Relaxed surfaces of Rb4Ba6Ni5Ir5O30 (P-3m1)

Miller indices refer to the conventional cell with roughly a = 5.8 Å, c = 23.2 Å. A slab's termination, or an adsorbate's site, needn't be the most stable one. Unless it was free, the lattice is the bulk crystal's, which may come from another functional.

A (01-11) slab (18 Ba, 15 Ir, 15 Ni, 90 O and 12 Rb atoms, net moment 60.9 μB), relaxed in r2SCAN with the first 65 atoms held:
150
Lattice="5.7764 0 0 -2.8882 23.9669 0 0 0 31.234" pbc="T T F"
O 0 15.84 12.215
O 1.497 3.839 12.432
O 4.28 3.839 12.432
Rb 2.888 16.172 12.388
O 2.888 6.291 12.548
Rb 0 6.604 12.725
Ni 0 22.034 12.842
Ni 2.888 12.506 13.171
Ni 0 2.977 13.499
Rb 0 18.407 13.616
O 2.888 18.72 13.794
O -1.497 21.172 13.91
O 1.497 21.172 13.91
Rb 2.888 8.839 13.953
O 0 9.171 14.126
O -1.386 11.627 14.245
O 1.386 11.627 14.245
Ba 2.888 23.611 14.211
O 0 23.576 14.294
Ba 0 14.179 14.519
O 1.508 1.98 14.603
O 4.268 1.98 14.603
O 2.888 13.927 14.641
Ba 2.888 4.523 14.874
Ir 2.888 20.311 14.915
O 0 4.38 14.967
O -1.65 16.437 15.011
O 1.65 16.437 15.011
Ir 0 10.773 15.246
O 1.237 6.888 15.344
O 4.539 6.888 15.344
Ni 2.888 17.8 15.451
Ir 2.888 1.044 15.617
Ni 0 8.255 15.783
O -1.651 19.167 15.89
O 1.651 19.167 15.89
Ir 2.888 15.282 15.988
O 1.238 9.618 16.223
O 4.539 9.618 16.223
Ir 0 5.744 16.319
O 2.888 21.675 16.267
Ba 0 21.532 16.36
O 1.508 0.108 16.631
O 4.268 0.108 16.631
O 0 12.128 16.593
Ba 2.888 11.876 16.715
O 2.888 2.479 16.94
Ba 0 2.445 17.023
O -1.502 14.428 16.989
O 1.502 14.428 16.989
O 2.888 16.884 17.108
O 1.391 4.883 17.324
O 4.385 4.883 17.324
Rb 0 17.217 17.281
O 0 7.335 17.44
Rb 2.888 7.648 17.618
Ni 2.888 23.078 17.735
Ni 0 13.55 18.063
Ni 2.888 4.021 18.392
Rb 2.888 19.451 18.509
O 0 19.764 18.686
Rb 0 9.883 18.846
O -1.391 22.216 18.802
O 1.391 22.216 18.802
O 2.888 10.215 19.019
Ni 2.888 20.995 8.639
Rb 2.888 17.307 8.654
O 0 17.628 8.862
O -1.346 20.134 8.855
O 1.346 20.134 8.855
Rb 0 7.847 8.971
O 2.888 8.062 9.209
O 2.888 22.66 9.26
O 1.502 10.487 9.411
O 4.275 10.487 9.411
Ba 0 22.742 9.437
O 0 12.917 9.792
Ba 2.888 13.033 9.786
O 1.339 0.945 9.862
O 4.438 0.945 9.862
Ir 0 19.231 9.915
Ba 0 3.372 10.109
O 2.888 3.387 10.107
O -1.249 15.378 10.096
O 1.249 15.378 10.096
Ir 2.888 9.697 10.255
O 1.637 5.828 10.425
O 4.139 5.828 10.425
Ni 0 16.737 10.527
Ir 0 0.029 10.775
Ni 2.888 7.187 10.861
O -1.247 18.127 10.933
O 1.247 18.127 10.933
Ir 0 14.236 11.084
O 1.661 8.54 11.295
O 4.116 8.54 11.295
O 0 20.625 11.254
Ir 2.888 4.705 11.403
O 2.888 11.091 11.636
Ba 2.888 20.39 11.628
O -1.492 22.952 11.73
O 1.492 22.952 11.73
Ba 0 10.823 11.784
Ba 2.888 1.434 12.149
O -1.398 13.393 12.1
O 1.398 13.393 12.1
O 0 1.397 12.157
O 0 0.691 19.079
Ba 2.888 0.662 19.084
O -1.503 12.677 19.17
O 1.503 12.677 19.17
Ba 2.888 15.318 19.288
O 1.398 3.104 19.5
O 4.378 3.104 19.5
Ba 0 5.652 19.6
O 0 14.959 19.677
Ir 0 21.351 19.831
O 2.888 5.425 19.987
O -1.252 17.47 19.981
O 1.252 17.47 19.981
Ir 2.888 11.783 20.162
O 1.642 7.926 20.312
O 4.134 7.926 20.312
Ni 0 18.857 20.372
Ir 0 2.068 20.46
Ni 2.888 9.292 20.72
O -1.248 20.214 20.806
O 1.248 20.214 20.806
Ir 0 16.374 21.021
O 1.637 10.665 21.148
O 4.139 10.665 21.148
O 0 22.658 21.137
Ba 2.888 22.72 21.119
Ir 2.888 6.802 21.332
O 1.339 1.143 21.37
O 4.438 1.143 21.37
Ba 0 12.953 21.457
O 2.888 13.126 21.553
Ba 2.888 3.306 21.806
O 0 3.408 21.951
O -1.274 15.414 22.14
O 1.274 15.414 22.14
O 0 17.975 22.055
Rb 2.888 18.381 22.24
Ni 2.888 14.778 22.349
O 1.56 5.894 22.413
O 4.216 5.894 22.413
O 2.888 8.417 22.38
Ni 0 5.075 22.603
Rb 0 8.702 22.589

A (01-12) slab (18 Ba, 15 Ir, 15 Ni, 90 O and 12 Rb atoms, net moment 58.7 μB), relaxed in r2SCAN:
150
Lattice="5.7764 0 0 0 25.4851 0 0 0 31.8573" pbc="T T F"
Rb 0 7.454 8.107
O 1.442 10.194 8.164
O 4.334 10.194 8.164
O 2.888 7.83 8.306
Ir 2.888 9.636 9.02
Ni 0 22.2 9.834
O 1.645 5.779 9.895
O 4.131 5.779 9.895
O 2.888 3.296 10.029
Ba 0 3.213 10.082
Ni 2.888 7.209 10.083
O 0 23.955 10.143
O 2.888 11.233 10.225
O 1.551 21.405 10.175
O 4.226 21.405 10.175
O 1.339 0.803 10.318
O 4.438 0.803 10.318
O 1.681 8.621 10.282
O 4.096 8.621 10.282
Ba 2.888 24.073 10.286
Ba 0 10.679 10.451
Rb 0 18.587 10.457
O 2.888 18.919 10.62
Ir 2.888 4.832 11.056
Ir 0 0.062 11.382
Ir 2.888 20.692 11.378
Ni 2.888 12.47 11.658
O 2.888 6.616 11.888
Rb 0 6.875 12.015
O 1.488 4.142 12.231
O 4.288 4.142 12.231
O 1.642 16.888 12.246
O 4.134 16.888 12.246
Ba 2.888 1.728 12.444
O 1.254 12.191 12.428
O 4.522 12.191 12.428
O 2.888 14.337 12.441
Ni 2.888 18.333 12.403
O 0 1.662 12.493
Ba 0 14.641 12.489
O 2.888 22.289 12.463
O 1.396 24.687 12.504
O 4.38 24.687 12.504
O 1.643 19.756 12.569
O 4.133 19.756 12.569
Rb 2.888 9.247 12.86
Ba 0 22.168 12.899
O 0 9.696 12.951
Ir 2.888 15.978 13.439
Ni 0 3.491 13.495
Ir 0 11.465 13.749
Ni 2.888 23.992 13.75
O 2.888 17.763 14.221
Rb 0 18.156 14.37
Ba 2.888 5.249 14.49
O 0 5.148 14.629
O 1.24 7.682 14.563
O 4.536 7.682 14.563
O 1.513 15.352 14.644
O 4.264 15.352 14.644
Ba 0 0.319 14.839
O 1.51 2.726 14.774
O 4.266 2.726 14.774
Ni 0 9.106 14.764
O 0 13.059 14.797
O 2.888 0.325 14.871
O 1.244 10.52 14.939
O 4.532 10.52 14.939
O 1.396 23.338 14.997
O 4.38 23.338 14.997
Ba 2.888 12.788 15.062
Rb 2.888 20.549 15.165
O 0 20.913 15.303
Ir 0 6.725 15.704
Ir 2.888 1.964 15.929
Ni 0 14.706 15.929
Ir 0 22.688 16.153
O 0 8.5 16.554
Rb 2.888 8.864 16.692
Ba 2.888 16.624 16.795
O 1.396 6.075 16.86
O 4.38 6.075 16.86
O 1.244 18.893 16.918
O 4.532 18.893 16.918
Ba 0 3.609 17.018
O 2.888 3.603 16.987
O 1.51 1.202 17.083
O 4.266 1.202 17.083
O 0 16.354 17.06
Ni 0 20.307 17.093
O 1.513 14.061 17.213
O 4.264 14.061 17.213
O 0 24.264 17.228
O 1.24 21.731 17.294
O 4.536 21.731 17.294
Ba 2.888 24.164 17.367
Rb 0 11.257 17.488
O 2.888 11.65 17.636
Ni 2.888 5.421 18.107
Ir 0 17.948 18.108
Ni 0 0.437 18.363
Ir 2.888 13.435 18.418
O 0 19.716 18.906
Ba 0 7.245 18.959
Rb 2.888 20.166 18.997
O 1.643 9.657 19.288
O 4.133 9.657 19.288
Ba 2.888 2.2 19.413
O 0 2.265 19.364
O 1.396 4.726 19.353
O 4.38 4.726 19.353
O 2.888 7.124 19.394
Ba 0 14.772 19.368
O 2.888 15.076 19.416
O 1.254 17.222 19.429
O 4.522 17.222 19.429
Ni 2.888 11.08 19.454
O 1.642 12.525 19.611
O 4.134 12.525 19.611
O 1.488 25.271 19.626
O 4.288 25.271 19.626
Rb 0 22.537 19.842
O 2.888 22.797 19.969
Ni 2.888 16.943 20.199
Ir 0 3.866 20.475
Ir 2.888 8.72 20.479
Ir 2.888 24.581 20.801
O 2.888 10.494 21.237
Rb 0 10.825 21.4
Ba 0 18.734 21.407
O 1.339 3.125 21.539
O 4.438 3.125 21.539
Ba 2.888 5.34 21.571
O 2.888 18.18 21.632
O 1.681 20.792 21.575
O 4.096 20.792 21.575
O 0 5.457 21.714
O 1.551 8.007 21.682
O 4.226 8.007 21.682
O 2.888 0.632 21.829
Ba 0 0.715 21.775
Ni 2.888 22.203 21.774
Ni 0 7.212 22.023
O 1.645 23.634 21.962
O 4.131 23.634 21.962
Ir 2.888 19.777 22.837
O 2.888 21.583 23.552
O 1.442 19.219 23.693
O 4.334 19.219 23.693
Rb 0 21.959 23.751

A (01-11) slab (18 Ba, 15 Ir, 15 Ni, 90 O and 12 Rb atoms, net moment 57.9 μB), relaxed in r2SCAN with the first 58 atoms held:
150
Lattice="5.7764 0 0 -2.8882 23.9669 0 0 0 30.4599" pbc="T T F"
Ni 2.888 12.506 12.397
Ni 0 2.977 12.725
Rb 0 18.407 12.842
O 2.888 18.72 13.019
O -1.497 21.172 13.136
O 1.497 21.172 13.136
Rb 2.888 8.839 13.179
O 0 9.171 13.352
Ba 2.888 23.611 13.437
O -1.386 11.627 13.471
O 1.386 11.627 13.471
O 0 23.576 13.52
Ba 0 14.179 13.745
O 1.508 1.98 13.828
O 4.268 1.98 13.828
O 2.888 13.927 13.867
Ba 2.888 4.523 14.1
Ir 2.888 20.311 14.141
O 0 4.38 14.193
O -1.65 16.437 14.237
O 1.65 16.437 14.237
Ir 0 10.773 14.472
O 1.237 6.888 14.57
O 4.539 6.888 14.57
Ni 2.888 17.8 14.677
Ir 2.888 1.044 14.843
Ni 0 8.255 15.009
O -1.651 19.167 15.116
O 1.651 19.167 15.116
Ir 2.888 15.282 15.214
O 1.238 9.618 15.449
O 4.539 9.618 15.449
Ir 0 5.744 15.545
O 2.888 21.675 15.493
Ba 0 21.532 15.585
O 0 12.128 15.819
O 1.508 0.108 15.857
O 4.268 0.108 15.857
Ba 2.888 11.876 15.941
Ba 0 2.445 16.249
O 2.888 2.479 16.166
O -1.502 14.428 16.215
O 1.502 14.428 16.215
O 2.888 16.884 16.334
Rb 0 17.217 16.506
O 1.391 4.883 16.55
O 4.385 4.883 16.55
O 0 7.335 16.666
Rb 2.888 7.648 16.843
Ni 2.888 23.078 16.96
Ni 0 13.55 17.289
Ni 2.888 4.021 17.618
Rb 2.888 19.451 17.735
O 0 19.764 17.912
O -1.391 22.216 18.028
O 1.391 22.216 18.028
Rb 0 9.883 18.072
O 2.888 10.215 18.244
Rb 2.888 17.452 7.848
O 0 17.648 8.083
Rb 0 7.85 8.181
O -1.394 20.064 8.294
O 1.394 20.064 8.294
O 2.888 8.085 8.414
O 1.494 10.494 8.622
O 4.283 10.494 8.622
Ba 0 22.682 8.661
O 2.888 22.56 8.807
Ba 2.888 13.112 9.016
O 1.342 0.915 9.094
O 4.434 0.915 9.094
O 0 12.923 9.05
Ir 0 19.291 9.129
Ba 0 3.344 9.335
O 2.888 3.399 9.342
O -1.252 15.388 9.31
O 1.252 15.388 9.31
Ir 2.888 9.725 9.456
O 1.64 5.843 9.642
O 4.136 5.843 9.642
Ni 0 16.766 9.73
Ir -2.888 23.964 10.001
Ni 2.888 7.209 10.066
O -1.219 18.12 10.164
O 1.219 18.12 10.164
Ir 0 14.273 10.315
O 1.666 8.566 10.5
O 4.11 8.566 10.5
O 0 20.675 10.509
Ir 2.888 4.724 10.629
Ba 2.888 20.498 10.666
O 2.888 11.118 10.837
Ba 0 10.863 11.003
O -1.473 23.033 11.039
O 1.473 23.033 11.039
O -1.396 13.426 11.344
O 1.396 13.426 11.344
Ba 2.888 1.433 11.35
O 0 1.46 11.362
O 0 15.898 11.418
Rb 2.888 16.197 11.587
O 1.492 3.866 11.662
O 4.284 3.866 11.662
O 2.888 6.335 11.751
Rb 0 6.611 11.913
Ni 0 22.04 12.069
Ba 2.888 0.675 18.136
O -1.5 12.679 18.383
O 1.5 12.679 18.383
O 0 0.624 18.472
Ba 2.888 15.314 18.512
O 1.41 3.006 18.751
O 4.367 3.006 18.751
Ba 0 5.741 18.83
O 0 14.96 18.919
Ir 0 21.304 19.041
O 2.888 5.427 19.2
O -1.249 17.477 19.224
O 1.249 17.477 19.224
Ir 2.888 11.796 19.378
O 1.635 7.951 19.527
O 4.141 7.951 19.527
Ni 0 18.83 19.616
Ir 0 2.099 19.764
Ni 2.888 9.311 19.934
O -1.257 20.22 20.037
O 1.257 20.22 20.037
Ir 0 16.348 20.272
Ba 2.888 22.555 20.285
O 1.637 10.683 20.371
O 4.139 10.683 20.371
O 0 22.629 20.471
Ir 2.888 6.834 20.558
Ba 0 12.948 20.691
O 2.888 13.161 20.738
O 1.32 1.148 20.888
O 4.457 1.148 20.888
Ba 2.888 3.533 21.03
Ni 2.888 0.339 21.12
O 0 3.516 21.087
O 0 17.963 21.296
O -1.256 15.38 21.415
O 1.256 15.38 21.415
Rb 2.888 18.325 21.482
O 2.888 8.424 21.608
Ni 2.888 14.795 21.592
O 1.6 5.876 21.68
O 4.176 5.876 21.68
Ni 0 5.178 21.849
Rb 0 8.749 21.804

A (0001) slab (6 Ba, 5 Ir, 5 Ni, 30 O and 4 Rb atoms, net moment 19.1 μB), relaxed in r2SCAN with the first 30 atoms held:
50
Lattice="5.7764 0 0 -2.8882 5.0025 0 0 0 38.1337" pbc="T T F"
O -1.391 2.532 12.475
O 1.391 2.532 12.475
O 0 4.942 12.475
Ba 0 0 12.635
Ir 0 3.335 13.527
O 0 1.906 14.849
O -1.237 4.049 14.849
O 1.237 4.049 14.849
Rb 2.888 1.667 15.118
Ni 0 3.335 16.095
Rb 0 0 17.047
O -1.238 2.62 17.336
O 1.238 2.62 17.336
O 0 4.764 17.336
Ir 0 3.335 18.669
Ba 2.888 1.667 19.441
O 0 1.735 19.713
O -1.386 4.135 19.713
O 1.386 4.135 19.713
Ni 0 0 20.796
O 1.502 0.867 21.88
O 4.274 0.867 21.88
O 2.888 3.268 21.88
Ba 0 3.335 22.152
Ir 2.888 1.667 22.924
O 2.888 0.238 24.257
O 1.65 2.382 24.257
O 4.126 2.382 24.257
Rb 0 0 24.546
Ni 2.888 1.667 25.498
O 0 1.548 8.044
Ba 2.888 1.667 7.985
O -1.548 4.229 8.044
O 1.548 4.229 8.044
Ir 0 0 9.057
Ba 0 3.335 10.119
O 1.401 0.809 10.207
O 4.375 0.809 10.207
O 2.888 3.384 10.207
Ni 2.888 1.667 11.399
Rb 0 3.335 26.28
O 1.646 0.95 26.764
O 4.13 0.95 26.764
O 2.888 3.102 26.764
Ir 2.888 1.667 28.108
Ba 0 0 28.625
O 2.888 0.083 29.237
O 1.516 2.46 29.237
O 4.261 2.46 29.237
Ni 0 3.335 29.468

A (10-10) slab (18 Ba, 15 Ir, 15 Ni, 90 O and 12 Rb atoms, net moment 62.3 μB), relaxed in r2SCAN:
150
Lattice="5.7764 0 0 0 23.4391 0 0 0 32.5749" pbc="T T F"
Rb 2.888 17.414 7.895
O 0 12.785 7.98
O 0 17.601 8.139
Ba 2.888 13.219 8.163
O 1.341 20.048 8.688
O 4.436 20.048 8.688
Ni 2.888 20.921 8.673
O 1.254 15.116 8.835
O 4.523 15.116 8.835
Ir 0 18.929 9.531
Ir 0 13.753 9.559
Ni 0 16.355 9.557
O 2.888 22.437 9.602
Ba 0 22.467 9.796
O 1.471 12.772 10.331
O 4.306 12.772 10.331
O 1.243 17.608 10.269
O 4.533 17.608 10.269
O 1.548 1.07 10.662
O 4.228 1.07 10.662
O 0 15.113 10.991
O 0 19.989 11.143
Rb 2.888 8.007 11.153
O 0 3.456 11.338
Rb 2.888 15.475 11.326
Ba 2.888 3.389 11.36
O 0 8.287 11.398
Ni 2.888 11.854 11.418
Ir 2.888 23.42 11.363
Ba 2.888 19.712 11.494
O 1.246 5.797 12.131
O 4.531 5.797 12.131
O 1.437 10.677 12.092
O 4.34 10.677 12.092
O 1.494 22.192 12.069
O 4.283 22.192 12.069
Ni 0 7.056 12.826
Ir 0 9.637 12.783
Ir 0 4.495 12.866
O 2.888 1.031 13.001
Ba 0 1.106 12.98
Ba 0 13.057 12.951
Rb 0 17.343 12.971
Ni 0 21.075 12.965
O 2.888 12.835 13.072
O 2.888 17.643 13.247
O 1.243 8.303 13.518
O 4.533 8.303 13.518
O 1.399 3.419 13.699
O 4.377 3.419 13.699
O 1.492 19.998 13.873
O 4.284 19.998 13.873
O 1.646 15.18 13.966
O 4.13 15.18 13.966
O 0 5.847 14.294
O 0 10.672 14.432
Rb 2.888 6.068 14.518
Ni 2.888 2.336 14.614
Ba 2.888 10.341 14.555
Ir 2.888 13.854 14.688
Ni 2.888 16.408 14.683
Ir 2.888 18.962 14.701
O 0 22.329 14.684
Ba 2.888 22.336 14.658
O 1.647 17.643 15.4
O 4.129 17.643 15.4
O 1.377 1.143 15.51
O 4.399 1.143 15.51
O 1.495 12.813 15.463
O 4.282 12.813 15.463
O 2.888 15.176 16.116
Ba 0 3.596 16.199
Rb 0 8.002 16.171
Ir 0 0 16.287
O 2.888 3.428 16.286
Ni 0 11.72 16.287
O 2.888 20.011 16.289
Rb 0 15.437 16.404
Ba 0 19.843 16.376
O 2.888 8.263 16.459
O 1.495 10.626 17.112
O 4.282 10.626 17.112
O 1.377 22.296 17.065
O 4.399 22.296 17.065
O 1.647 5.796 17.175
O 4.129 5.796 17.175
O 0 1.11 17.891
Ba 2.888 1.103 17.917
Ir 2.888 4.477 17.874
Ni 2.888 7.031 17.892
Ir 2.888 9.585 17.887
Ba 2.888 13.098 18.02
Ni 2.888 21.103 17.96
O 0 12.767 18.143
Rb 2.888 17.371 18.057
O 0 17.592 18.281
O 1.646 8.259 18.609
O 4.13 8.259 18.609
O 1.492 3.441 18.702
O 4.284 3.441 18.702
O 1.399 20.02 18.876
O 4.377 20.02 18.876
O 1.243 15.136 19.057
O 4.533 15.136 19.057
O 2.888 5.796 19.328
O 2.888 10.604 19.503
Ni 0 2.364 19.61
Rb 0 6.096 19.603
Ba 0 10.382 19.624
Ba 0 22.333 19.595
O 2.888 22.408 19.574
Ni 0 16.383 19.748
Ir 0 18.944 19.708
Ir 0 13.802 19.792
O 1.246 17.642 20.444
O 4.531 17.642 20.444
O 1.494 1.247 20.506
O 4.283 1.247 20.506
O 1.437 12.762 20.483
O 4.34 12.762 20.483
Ba 2.888 3.727 21.081
Ir 2.888 0.019 21.212
Rb 2.888 7.964 21.249
Ni 2.888 11.585 21.157
O 0 15.152 21.177
O 0 19.983 21.237
Ba 2.888 20.05 21.215
O 0 3.45 21.432
Rb 2.888 15.432 21.422
O 0 8.326 21.584
O 1.548 22.369 21.913
O 4.228 22.369 21.913
O 1.471 10.667 22.244
O 4.306 10.667 22.244
O 1.243 5.831 22.306
O 4.533 5.831 22.306
Ba 0 0.972 22.779
O 2.888 1.003 22.973
Ir 0 4.51 23.044
Ni 0 7.084 23.018
Ir 0 9.686 23.016
O 1.254 8.323 23.74
O 4.523 8.323 23.74
Ni 2.888 2.518 23.902
O 1.341 3.391 23.887
O 4.436 3.391 23.887
O 0 5.838 24.435
Ba 2.888 10.22 24.412
O 0 10.654 24.595
Rb 2.888 6.025 24.679
